Relaxed structures from a DFT study of B on N's site in ScAl7N8 (Cm)

They can include metastable forms and reference structures, such as a clean host or a free molecule. Learned potentials proposed many of the starting structures, and made any amorphous part.

A periodic cell (Al28BN31Sc4, charge +1, atomic moments summing to 0.5 μB), relaxed in r2SCAN:
64
Lattice="-5.0116 6.3218 5.4805 5.0116 6.3218 -5.4805 -5.0257 6.3218 -5.484" pbc="T T T"
Al -0.045 10.991 -8.163
Al -2.466 9.409 -7.291
N -0.606 9.402 -7.342
Al -2.436 12.639 -7.283
N -0.532 12.639 -7.292
N -2.979 6.317 -5.465
Sc 4.981 6.317 -5.464
N 2.007 9.46 -5.453
N -3.014 12.639 -5.49
N 2.029 6.317 -5.444
N -2.988 9.449 -5.438
Sc -0.078 9.381 -5.381
Al -4.957 9.481 -5.431
Al -4.956 15.796 -5.431
N -2.987 15.829 -5.439
Al 2.588 7.936 -4.523
N -5.587 8.01 -4.471
N -5.587 10.991 -4.516
Al -2.478 11.091 -4.542
N -0.567 11.148 -4.514
Al -2.478 14.187 -4.541
N -5.587 14.287 -4.516
N -5.586 17.267 -4.471
Al -2.559 7.851 -4.448
N -0.608 5.028 -4.248
N -0.609 7.607 -4.249
B -0.916 6.316 -3.313
Al -4.966 11.07 -2.751
Al -4.966 14.207 -2.751
N -3.192 4.631 -2.687
N 2.056 4.694 -2.699
N 2.056 7.94 -2.698
Al -5.057 7.965 -2.683
N -3.192 8.004 -2.687
N -3.068 11.067 -2.728
Al 0.045 11.108 -2.74
N -3.068 14.21 -2.727
Al 0.204 4.621 -2.556
Al 0.203 8.011 -2.558
Al -2.671 6.317 -2.004
N -5.618 9.554 -1.861
Al -2.482 12.638 -1.855
N -0.613 12.638 -1.935
Al -2.478 3.126 -1.8
N -0.529 3.08 -1.791
Al -7.477 9.547 -1.811
Al -2.478 9.508 -1.8
N -0.529 9.553 -1.792
Al -7.457 12.639 -1.809
N -5.53 12.639 -1.776
Sc -0.097 6.317 -0.215
N -2.948 6.318 -0.063
Al -4.94 6.317 0.001
N -3.004 9.496 0.028
Al -4.875 12.639 -0.008
Sc -5.089 9.576 0.1
Al -2.452 4.719 0.925
Al -2.452 7.915 0.926
N -5.578 7.809 0.967
Al -2.422 11.02 0.958
Al -7.57 11.104 1.032
N -3.058 4.769 2.747
Al -4.966 7.846 2.741
N -3.057 7.865 2.747

A periodic cell (Al28BN31Sc4, charge +3, atomic moments summing to 0.5 μB), relaxed in r2SCAN:
64
Lattice="-5.0116 6.3218 5.4805 5.0116 6.3218 -5.4805 -5.0257 6.3218 -5.484" pbc="T T T"
Al -0.025 10.997 -8.165
N -0.603 9.421 -7.355
Al -2.466 9.421 -7.289
Al -2.405 12.639 -7.264
N -0.496 12.638 -7.278
N -2.988 6.317 -5.461
Sc 4.97 6.317 -5.46
N -3.03 12.639 -5.485
N 2.039 6.317 -5.445
Sc -0.078 9.401 -5.408
Al -4.95 9.483 -5.415
N -2.989 9.464 -5.441
N 2.005 9.459 -5.445
Al -4.95 15.795 -5.415
N -2.989 15.814 -5.442
Al -2.604 7.874 -4.488
Al 2.598 7.93 -4.526
N -5.577 8.017 -4.463
N -5.584 11.005 -4.509
Al -2.475 11.09 -4.527
N -0.569 11.138 -4.499
Al -2.475 14.188 -4.527
N -5.584 14.273 -4.509
N -5.577 17.261 -4.463
N -0.625 5.05 -4.284
N -0.625 7.584 -4.284
B -0.886 6.317 -3.456
Al 0.213 4.572 -2.664
N -3.143 4.666 -2.692
N 2.032 4.724 -2.689
N 2.032 7.909 -2.688
Al -5.036 7.958 -2.685
N -3.143 7.968 -2.692
Al 0.213 8.062 -2.664
Al -4.959 11.063 -2.74
N -3.062 11.058 -2.718
Al 0.047 11.1 -2.727
Al -4.96 14.214 -2.74
N -3.063 14.22 -2.717
Al -2.787 6.317 -1.914
N -5.614 9.534 -1.875
Al -2.475 12.639 -1.858
N -0.608 12.639 -1.929
Al -2.479 3.132 -1.791
N -0.527 3.151 -1.772
Al -7.477 9.535 -1.809
Al -2.479 9.501 -1.791
N -0.527 9.483 -1.772
Al -7.465 12.639 -1.807
N -5.535 12.639 -1.799
Sc -0.099 6.317 -0.102
Al -4.85 12.639 -0.074
Al -4.953 6.317 0.042
N -2.947 6.317 -0.023
N -3.006 9.497 0.036
Sc -5.089 9.554 0.073
Al -2.464 4.709 0.952
N -5.581 7.818 0.982
Al -2.465 7.925 0.952
Al -2.414 11.025 0.954
Al -7.615 11.082 0.993
N -3.062 4.756 2.763
Al -4.964 7.856 2.754
N -3.062 7.878 2.763

A periodic cell (Al28BN31Sc4, charge -2), relaxed in r2SCAN:
64
Lattice="-5.0116 6.3218 5.4805 5.0116 6.3218 -5.4805 -5.0257 6.3218 -5.484" pbc="T T T"
Al 0.013 11.083 -8.217
N -0.616 9.484 -7.444
Al -2.49 9.51 -7.348
Al -2.435 12.673 -7.309
Al -2.521 15.79 -7.332
N -0.528 12.621 -7.211
Al -0.072 6.341 -5.464
Al -4.944 9.505 -5.517
Sc -0.085 9.458 -5.475
N 1.996 9.488 -5.494
N -2.958 9.574 -5.514
Sc -5.009 12.654 -5.492
N -2.94 12.666 -5.471
N -3.039 15.793 -5.459
Al -4.993 15.798 -5.448
B -5.424 7.875 -4.567
Al 2.608 7.878 -4.569
N -0.714 7.809 -4.484
Al -2.717 7.892 -4.536
N -5.609 11.007 -4.517
Al -2.443 11.105 -4.533
N -0.57 11.153 -4.473
Al -2.447 14.216 -4.529
N -5.609 14.309 -4.501
N -5.634 17.238 -4.469
Al 0.04 4.79 -2.753
Al -0.019 7.889 -2.759
Al -4.994 11.017 -2.759
Al -4.98 14.251 -2.75
N -3.087 4.748 -2.727
N 1.945 4.785 -2.727
Al -4.955 7.892 -2.681
N 1.888 7.891 -2.722
N -3.087 11.046 -2.73
Al 0.036 11.08 -2.731
N -3.079 14.254 -2.73
N -3.03 7.932 -2.616
N -0.672 12.635 -2.003
N -0.535 3.226 -1.884
N -0.625 6.322 -1.934
N -5.656 9.501 -1.889
Al -7.434 12.638 -1.858
N -5.536 12.648 -1.874
Al -2.449 3.178 -1.811
Al -2.498 6.326 -1.82
Al -2.425 9.5 -1.8
N -0.515 9.493 -1.813
Al -2.534 12.653 -1.827
Sc 0.092 12.477 -0.103
N -7.87 12.587 -0.051
N -3.023 6.32 0.04
Sc -5.002 9.492 0.018
N -2.936 9.497 0.02
N -3.147 12.625 -0.008
Al -4.97 6.315 0.072
Al -2.463 4.697 0.93
Al -7.464 11.066 0.945
Al -2.467 11.094 0.939
N -5.582 7.819 1.006
Al -2.462 7.923 0.95
N -5.6 11.154 0.99
N -3.066 4.747 2.744
Al -5.002 7.901 2.79
N -3.079 7.901 2.764

A periodic cell (Al28BN31Sc4), relaxed in r2SCAN:
64
Lattice="-5.0116 6.3218 5.4805 5.0116 6.3218 -5.4805 -5.0257 6.3218 -5.484" pbc="T T T"
Al 0.042 11.049 -8.222
N -0.602 9.471 -7.482
Al -2.456 9.493 -7.402
Al -2.455 12.649 -7.297
Al -2.527 15.78 -7.313
N -0.52 12.586 -7.223
Al -4.789 9.536 -5.688
Al -0.007 6.328 -5.483
N -2.996 6.352 -5.483
N -2.878 9.541 -5.53
Sc -0.137 9.502 -5.493
N 1.931 9.495 -5.516
N -2.982 12.644 -5.468
N -3.031 15.813 -5.454
Sc -5.096 6.495 -5.398
Sc -5.056 12.595 -5.441
Al -4.979 15.832 -5.447
N -0.599 7.801 -4.478
Al -2.505 7.902 -4.518
Al 2.365 7.908 -4.548
N -5.61 10.798 -4.509
Al -2.434 11.114 -4.517
Al -2.472 14.213 -4.539
N -5.59 14.315 -4.511
N -5.59 17.348 -4.508
B -5.637 8.296 -4.388
N -0.569 11.179 -4.426
Al 0.041 4.796 -2.787
Al -4.968 14.226 -2.751
N -3.072 4.74 -2.727
N 1.951 4.77 -2.746
Al -0.011 7.891 -2.699
N 1.876 7.883 -2.69
Al -4.984 10.987 -2.732
N -3.079 11.04 -2.721
Al 0.049 11.09 -2.677
N -3.064 14.228 -2.728
Al -4.878 7.836 -2.572
N -2.989 7.901 -2.647
N -0.515 3.205 -1.934
N -0.596 6.302 -1.899
N -5.64 9.437 -1.909
N -5.554 12.623 -1.861
N -0.61 12.662 -1.888
Al -2.451 3.164 -1.825
Al -2.465 6.291 -1.812
Al -2.416 9.494 -1.792
N -0.52 9.501 -1.796
Al -7.477 12.642 -1.826
Al -2.503 12.644 -1.838
N -2.986 6.3 0.044
Sc -5.028 9.494 0.034
N -2.948 9.487 0.021
N -3.077 12.622 -0.006
Al -4.946 6.3 0.075
Al -2.493 4.662 0.943
Al -2.447 7.915 0.946
Al -7.509 11.103 0.935
Al -2.45 11.066 0.933
N -5.597 7.795 0.981
N -5.629 11.188 0.961
Al -4.983 7.884 2.738
N -3.072 7.891 2.749
N -3.056 4.738 2.768

A periodic cell (Al28BN31Sc4, charge +2), relaxed in r2SCAN:
64
Lattice="-5.0116 6.3218 5.4805 5.0116 6.3218 -5.4805 -5.0257 6.3218 -5.484" pbc="T T T"
Al 0.05 11.023 -8.252
N -0.617 9.472 -7.499
Al -2.465 9.474 -7.413
Al -2.626 15.761 -7.367
Al -2.495 12.62 -7.301
N -0.532 12.624 -7.329
Al -4.731 9.498 -5.599
N 1.876 9.519 -5.573
N -3.049 6.343 -5.48
N -2.868 9.507 -5.5
Sc -0.169 9.488 -5.507
N -3.007 12.617 -5.47
Al -4.959 15.81 -5.473
N -2.993 15.804 -5.493
Al 0.071 6.33 -5.44
N 2.059 6.396 -5.429
Sc 4.882 6.471 -5.397
Al -2.481 14.198 -4.557
N -0.581 7.772 -4.472
Al -2.454 7.857 -4.534
Al -2.417 11.12 -4.514
N -0.559 11.196 -4.458
N -5.593 14.294 -4.536
N -5.586 17.334 -4.544
Al 2.32 8.077 -4.442
N -5.651 10.674 -4.429
B -5.954 9.24 -3.784
N -3.063 4.721 -2.755
Al 0.041 4.728 -2.763
Al -4.971 14.236 -2.764
N 1.94 4.738 -2.745
Al -0.048 7.842 -2.679
N -2.96 7.888 -2.681
Al -4.912 11.102 -2.693
N -3.054 11.061 -2.706
Al 0.032 11.092 -2.689
N -3.068 14.222 -2.75
Al -4.788 7.8 -2.65
N 1.815 7.831 -2.643
N -5.673 9.398 -2.209
N -0.608 6.241 -1.882
N -0.594 12.664 -1.878
Al -2.477 3.148 -1.839
N -0.517 3.119 -1.806
Al -2.464 6.252 -1.82
Al -2.4 9.496 -1.794
N -0.518 9.487 -1.812
Al -7.497 12.641 -1.822
N -5.543 12.627 -1.82
Al -2.48 12.679 -1.826
Sc -5.105 9.48 -0.099
Al -4.949 6.317 0.033
N -2.998 6.302 0.02
N -3.009 9.495 -0.009
Sc -0.07 6.219 0.058
Al -2.594 4.663 0.933
Al -2.466 7.923 0.923
Al -7.499 11.092 0.916
N -5.59 11.14 0.949
Al -2.465 11.056 0.934
N -5.59 7.824 0.952
Al -4.963 7.872 2.717
N -3.064 7.879 2.733
N -3.081 4.749 2.763

A periodic cell (Al28BN31Sc4, charge +4), relaxed in r2SCAN:
64
Lattice="-5.0116 6.3218 5.4805 5.0116 6.3218 -5.4805 -5.0257 6.3218 -5.484" pbc="T T T"
Al 0.055 11.015 -8.263
N -0.606 9.475 -7.494
Al -2.459 9.459 -7.428
Al -2.477 12.597 -7.31
N -0.533 12.598 -7.313
Al -2.684 15.783 -7.335
Al -4.746 9.545 -5.69
N -3.022 6.339 -5.476
N 2.005 9.449 -5.483
N -2.899 9.466 -5.499
Sc -0.119 9.513 -5.543
N -3.011 12.604 -5.484
Al -4.963 15.802 -5.47
N -2.99 15.786 -5.492
Sc 4.917 6.431 -5.422
Al -2.389 7.847 -4.553
Al -2.478 14.181 -4.553
N -5.582 17.327 -4.556
N -0.465 7.78 -4.497
Al 2.001 7.872 -4.541
Al -2.409 11.103 -4.532
N -0.544 11.178 -4.475
N -5.59 14.296 -4.538
N -5.619 10.684 -4.404
B -5.726 9.397 -3.717
Al 0.051 4.735 -2.79
N 1.948 4.729 -2.76
Al -4.964 14.244 -2.77
N -3.06 4.7 -2.739
Al -0.011 7.848 -2.673
N -2.988 7.874 -2.732
N 1.912 7.852 -2.701
N -3.031 11.05 -2.725
Al 0.028 11.083 -2.701
Al -4.865 11.187 -2.664
N -3.062 14.21 -2.741
Al -4.808 7.756 -2.595
N -5.664 9.432 -2.257
N -0.587 6.26 -1.908
Al -2.459 12.659 -1.85
N -0.579 12.655 -1.884
Al -2.45 3.127 -1.841
N -0.516 3.127 -1.849
Al -2.453 6.244 -1.844
Al -2.391 9.479 -1.815
N -0.495 9.469 -1.822
Al -7.504 12.644 -1.833
N -5.564 12.652 -1.83
Sc -5.1 9.466 -0.086
Al -4.947 6.313 0.032
N -2.979 6.289 0.002
Sc -0.064 6.253 0.039
N -3.013 9.462 -0.038
Al -4.994 12.591 -0.006
N -3.007 12.612 -0.007
Al -2.632 4.7 0.938
N -5.589 7.81 0.942
Al -2.462 7.914 0.917
Al -2.463 11.009 0.915
Al -7.507 11.071 0.927
N -5.609 11.118 0.942
Al -4.954 7.863 2.701
N -3.063 7.872 2.721
N -3.077 4.739 2.755

A periodic cell (Al28BN31Sc4, charge -1, atomic moments summing to 0.7 μB), relaxed in r2SCAN:
64
Lattice="-5.0116 6.3218 5.4805 5.0116 6.3218 -5.4805 -5.0257 6.3218 -5.484" pbc="T T T"
Al 0.022 11.056 -8.221
N -0.618 9.472 -7.463
Al -2.485 9.499 -7.374
Al -2.44 12.659 -7.314
Al -2.52 15.78 -7.337
N -0.523 12.594 -7.217
Al -4.891 9.533 -5.586
Al -0.049 6.328 -5.483
Sc -0.102 9.484 -5.489
N 1.969 9.491 -5.506
N -2.934 9.551 -5.52
Sc -5.022 12.649 -5.487
N -2.953 12.657 -5.482
Al -4.989 15.813 -5.452
N -3.038 15.803 -5.468
Al 2.458 7.876 -4.57
N -0.654 7.806 -4.492
Al -2.585 7.903 -4.531
B -5.57 8.04 -4.477
N -5.601 10.963 -4.531
Al -2.446 11.109 -4.533
N -0.576 11.161 -4.452
Al -2.461 14.215 -4.542
N -5.607 14.319 -4.508
N -5.616 17.286 -4.493
Al 0.036 4.791 -2.777
Al -4.997 11.006 -2.762
Al -4.983 14.234 -2.755
N -3.085 4.737 -2.731
N 1.944 4.775 -2.743
Al -0.022 7.889 -2.737
N 1.874 7.883 -2.713
N -3.089 11.041 -2.734
Al 0.041 11.085 -2.711
N -3.077 14.239 -2.735
Al -4.912 7.848 -2.626
N -3.007 7.914 -2.643
N -0.647 12.647 -1.956
N -0.528 3.213 -1.909
N -0.618 6.311 -1.933
N -5.643 9.462 -1.914
N -5.554 12.633 -1.872
Al -2.45 3.166 -1.821
Al -2.486 6.303 -1.82
Al -2.425 9.498 -1.802
N -0.52 9.498 -1.809
Al -7.462 12.64 -1.846
Al -2.527 12.643 -1.843
N -3.015 6.309 0.035
Sc -5.02 9.494 0.015
N -2.947 9.487 0.013
N -7.947 12.636 -0.028
N -3.132 12.607 -0.021
Al -4.965 6.304 0.073
Al -2.465 4.686 0.931
Al -2.461 7.916 0.942
Al -7.494 11.084 0.934
Al -2.465 11.073 0.93
N -5.592 7.81 0.987
N -5.624 11.167 0.969
N -3.061 4.742 2.751
Al -4.997 7.894 2.756
N -3.082 7.894 2.752
Sc -5.011 6.325 5.469

A periodic cell (Al28BN31Sc4, charge +1, atomic moments summing to 0.6 μB), relaxed in r2SCAN:
64
Lattice="-5.0116 6.3218 5.4805 5.0116 6.3218 -5.4805 -5.0257 6.3218 -5.484" pbc="T T T"
Al 0.055 11.067 -8.243
Al -2.406 9.494 -7.458
N -0.569 9.477 -7.522
Al -2.482 12.636 -7.275
N -0.54 12.617 -7.264
Al -2.528 15.79 -7.263
Al -4.635 9.507 -5.855
N -2.786 9.536 -5.559
Al 0.021 6.341 -5.484
N 1.987 6.343 -5.458
N -3.026 6.377 -5.484
Sc -0.158 9.499 -5.513
N 1.925 9.467 -5.534
N -3.038 12.611 -5.458
Al -4.988 15.834 -5.446
N -3.049 15.815 -5.43
N -0.566 7.803 -4.458
Al -2.459 7.896 -4.526
Al 2.316 7.948 -4.474
N -5.632 10.462 -4.46
Al -2.413 11.117 -4.509
Al -2.497 14.197 -4.547
N -5.574 14.274 -4.534
N -5.576 17.387 -4.524
B -5.712 8.803 -4.39
N -0.546 11.179 -4.429
Al 0.034 4.824 -2.8
N 1.948 4.771 -2.751
Al -4.947 14.221 -2.77
N -3.066 4.749 -2.73
N -3.063 7.91 -2.692
Al -0.007 7.895 -2.66
Al -4.974 10.967 -2.662
N -3.079 11.048 -2.719
Al 0.047 11.09 -2.661
N -3.054 14.22 -2.731
Al -4.966 7.919 -2.551
N 1.876 7.885 -2.641
N -0.51 3.204 -1.998
N -0.605 6.308 -1.861
N -5.548 12.627 -1.87
N -0.596 12.669 -1.861
Al -2.454 3.161 -1.848
Al -2.486 6.299 -1.826
N -5.641 9.476 -1.793
Al -2.431 9.492 -1.796
N -0.538 9.501 -1.795
Al -7.483 12.647 -1.824
Al -2.491 12.655 -1.832
N -2.963 6.272 0.045
N -2.929 9.487 0.026
Sc -0.097 0.263 0.104
Sc -0.096 6.164 0.094
Al -4.941 6.299 0.054
Sc -5.013 9.498 0.119
Al -2.432 7.904 0.936
Al -7.523 11.117 0.928
Al -2.429 11.076 0.93
Al -2.551 4.617 0.958
N -5.617 7.762 0.971
N -5.639 11.227 0.958
Al -4.98 7.862 2.71
N -3.066 7.89 2.735
N -3.053 4.729 2.781

A periodic cell (Al28BN31Sc4, charge +3, atomic moments summing to 0.5 μB), relaxed in r2SCAN:
64
Lattice="-5.0116 6.3218 5.4805 5.0116 6.3218 -5.4805 -5.0257 6.3218 -5.484" pbc="T T T"
Al 0.049 11.024 -8.248
N -0.614 9.479 -7.482
Al -2.467 9.475 -7.407
Al -2.49 12.615 -7.298
N -0.54 12.614 -7.313
Al -2.655 15.785 -7.337
Al -4.761 9.545 -5.645
N -3.041 6.348 -5.475
N -2.909 9.491 -5.49
Sc -0.131 9.499 -5.513
N 1.946 9.498 -5.529
N -3.012 12.62 -5.471
Al -4.964 15.81 -5.466
N -2.995 15.806 -5.483
Al 0.057 6.324 -5.449
N 2.053 6.372 -5.442
Sc 4.905 6.441 -5.417
N -0.552 7.787 -4.478
Al -2.432 7.861 -4.538
Al 2.265 7.998 -4.481
Al -2.42 11.115 -4.52
N -0.558 11.19 -4.465
Al -2.482 14.199 -4.549
N -5.596 14.303 -4.529
N -5.586 17.332 -4.542
N -5.649 10.688 -4.41
B -5.897 9.325 -3.739
Al 0.044 4.746 -2.772
Al -4.97 14.246 -2.76
N -3.064 4.724 -2.743
N 1.942 4.741 -2.745
N -2.993 7.893 -2.704
Al -0.023 7.856 -2.685
N 1.868 7.853 -2.668
Al -4.893 11.144 -2.676
N -3.045 11.064 -2.709
Al 0.028 11.09 -2.695
N -3.067 14.226 -2.74
Al -4.815 7.788 -2.599
N -5.681 9.424 -2.22
N -0.599 6.266 -1.89
N -0.589 12.664 -1.885
N -0.521 3.135 -1.831
Al -2.466 3.151 -1.843
Al -2.463 6.263 -1.83
Al -2.4 9.496 -1.8
N -0.509 9.482 -1.813
N -5.548 12.645 -1.815
Al -7.497 12.652 -1.822
Al -2.471 12.679 -1.835
Sc -5.103 9.486 -0.084
Al -4.954 6.32 0.038
N -2.995 6.309 0.014
N -3.012 9.492 -0.016
Sc -0.07 6.246 0.056
Al -2.614 4.701 0.939
Al -2.468 7.93 0.925
Al -2.464 11.045 0.933
Al -7.501 11.093 0.927
N -5.596 11.146 0.948
N -5.591 7.825 0.95
Al -4.96 7.876 2.712
N -3.064 7.885 2.734
N -3.081 4.755 2.764

A periodic cell (Al28BN31Sc4, charge +4), relaxed in r2SCAN:
64
Lattice="-5.0116 6.3218 5.4805 5.0116 6.3218 -5.4805 -5.0257 6.3218 -5.484" pbc="T T T"
Al 0.051 11.05 -8.211
N -0.682 9.512 -7.454
Al -2.515 9.408 -7.298
N -0.468 12.643 -7.276
Al -2.291 12.642 -7.062
Al -4.974 9.516 -5.486
N -3.052 9.509 -5.504
Sc -0.003 9.483 -5.513
N 2.081 9.467 -5.505
Al -4.976 15.771 -5.484
N -3.053 15.776 -5.505
N -2.972 12.643 -5.4
Al 2.708 8.046 -4.571
Al -2.464 11.049 -4.55
Al -2.465 14.237 -4.55
N -0.638 7.849 -4.501
N -5.512 7.976 -4.531
Al -2.524 7.966 -4.517
N -5.612 10.957 -4.507
N -0.59 11.145 -4.504
N -5.612 14.329 -4.506
N -5.515 17.311 -4.53
B 1.852 6.327 -3.573
N 1.91 5.032 -2.838
N 1.913 7.623 -2.834
Al -5.008 11.029 -2.756
Al 0.025 11.05 -2.76
Al -5.008 14.255 -2.756
N -3.077 4.716 -2.72
Al -0.11 4.772 -2.745
Al -4.96 7.914 -2.731
N -3.076 7.928 -2.721
Al -0.114 7.873 -2.743
N -3.09 11.021 -2.734
N -3.09 14.264 -2.733
Al -2.428 12.642 -2.192
N -5.695 9.45 -1.975
Al -7.486 12.641 -1.956
N -0.665 6.322 -1.939
N -5.566 12.642 -1.88
N -0.625 12.643 -1.936
Al -2.422 3.165 -1.837
N -0.498 3.176 -1.84
Al -2.541 6.322 -1.834
Al -7.531 9.545 -1.823
Al -2.423 9.478 -1.835
N -0.5 9.468 -1.839
N -3.013 6.322 0.023
Sc -0.035 6.321 0.002
Sc -5.017 9.481 -0.034
N -2.933 9.499 -0.022
Sc -9.908 12.642 -0.048
N -7.794 12.641 -0.039
Al -5.711 12.644 -0.017
Al -4.931 6.321 0.066
Al -2.453 4.732 0.919
Al -2.453 7.912 0.92
Al -2.307 10.92 0.913
N -5.602 7.819 0.976
Al -7.536 10.995 0.964
N -5.651 11.116 0.978
N -3.095 4.729 2.72
Al -4.987 7.914 2.721
N -3.095 7.91 2.721

A periodic cell (Al28BN31Sc4, charge +3, atomic moments summing to 0.5 μB), relaxed in r2SCAN:
64
Lattice="-5.0116 6.3218 5.4805 5.0116 6.3218 -5.4805 -5.0257 6.3218 -5.484" pbc="T T T"
Al 0.022 11.052 -8.076
N -0.633 9.454 -7.393
Al -2.412 12.641 -7.274
N -0.524 12.662 -7.286
Al -2.521 15.804 -7.33
Al -2.507 9.415 -7.247
Al -0.809 6.45 -5.555
Sc 0.016 9.492 -5.467
N 2.099 9.459 -5.513
N -2.971 12.652 -5.48
N -3.048 15.76 -5.502
N -3.106 9.487 -5.448
Al -2.491 11.084 -4.557
Al -2.453 14.203 -4.565
N -0.725 7.909 -4.478
N -5.586 7.992 -4.501
Al 2.612 8.051 -4.451
N -5.628 10.964 -4.499
N -0.613 11.18 -4.511
N -5.621 14.302 -4.507
N -5.311 17.282 -4.495
Al -2.575 8.005 -4.444
Al 0.009 7.88 -2.771
Al -0.018 11.065 -2.758
Al -4.998 14.245 -2.756
N -3.087 14.256 -2.755
N -3.085 4.724 -2.681
Al 0.217 4.815 -2.719
Al -4.996 7.924 -2.689
N -3.113 7.916 -2.673
N 1.93 7.865 -2.738
Al -5.018 11.048 -2.747
N -3.108 11.04 -2.714
N 2.095 4.697 -2.628
N -0.605 6.3 -1.999
Al -7.543 12.608 -1.984
Al -2.541 12.657 -1.979
Al -2.412 3.163 -1.856
N -0.501 3.221 -1.909
N -5.647 9.496 -1.899
N -0.536 9.471 -1.851
N -5.656 12.657 -1.921
N -0.673 12.667 -1.942
Al -2.49 6.317 -1.843
Al -2.437 9.478 -1.816
Al 0.025 9.375 -0.057
Al 0.005 3.202 -0.011
Al -4.976 6.348 0.029
N -3.026 6.297 0.005
Sc -0.017 6.306 -0.018
N -2.869 9.445 0.023
Sc -4.959 9.579 0.009
N -7.813 12.588 0.015
B -3.576 12.212 0.268
N -4.714 11.573 0.803
Al -2.471 4.722 0.923
N -5.58 7.879 0.945
Al -2.468 7.851 0.943
Al -8.17 10.978 0.972
Al -2.187 10.774 1.143
N -3.128 4.713 2.723
Al -5.004 7.922 2.706
N -3.114 7.881 2.751
Sc -4.981 6.397 5.413

A periodic cell (Al28BN31Sc4, charge +3, atomic moments summing to 0.6 μB), relaxed in r2SCAN:
64
Lattice="-5.0116 6.3218 5.4805 5.0116 6.3218 -5.4805 -5.0257 6.3218 -5.484" pbc="T T T"
Al 0.022 11.027 -8.158
N -0.674 9.48 -7.392
Al -2.544 9.495 -7.314
N -0.551 12.633 -7.292
Al -2.461 12.653 -7.301
Al -2.543 15.832 -7.324
B 3.505 6.939 -5.822
N -2.588 6.33 -5.478
Al -0.626 6.334 -5.468
N -3.074 9.496 -5.454
Sc -0.072 9.584 -5.461
N 1.982 9.581 -5.483
N -2.998 12.664 -5.492
Al -4.997 15.741 -5.453
N -3.044 15.828 -5.483
Al -2.49 14.226 -4.571
N -0.529 7.877 -4.476
Al -2.432 7.996 -4.491
Al 2.379 8.097 -4.491
N -5.659 10.914 -4.5
Al -2.514 11.118 -4.54
N -5.646 14.294 -4.494
N -5.531 17.226 -4.452
N -0.643 11.243 -4.397
Al -5.054 7.856 -2.771
N -3.142 7.929 -2.759
Al -5.011 11.005 -2.766
Al -5.017 14.289 -2.755
N -3.128 14.316 -2.784
N -3.09 4.751 -2.726
Al 0.05 4.791 -2.733
N 1.949 4.779 -2.734
Al 0.019 7.9 -2.7
N 1.921 7.906 -2.718
N -3.111 11.061 -2.72
Al -0.044 11.097 -2.658
N -0.65 6.342 -1.951
N -5.682 9.436 -2.015
Al -2.706 12.711 -1.994
N -5.489 12.641 -1.871
Al -7.421 12.676 -1.933
Al -2.468 3.191 -1.812
N -0.554 3.21 -1.828
Al -2.533 6.342 -1.843
Al -2.464 9.495 -1.825
N -0.553 9.493 -1.802
N -0.769 12.773 -1.62
Sc -5.007 9.459 -0.052
Al 0.003 3.163 -0.027
Sc -0.052 6.297 -0.001
N -3.06 6.36 0.011
N -2.943 9.515 -0.006
Al -5.005 6.357 0.054
Sc -9.61 12.393 0.105
N -0.712 1.452 0.723
Al -2.491 7.928 0.94
Al -2.515 4.788 0.951
N -5.621 7.833 1.031
Al -7.389 10.954 1.026
Al -2.347 10.954 1.012
N -5.535 11.111 0.987
N -3.139 4.805 2.791
N -3.116 7.901 2.77
Al -5.018 7.96 2.778
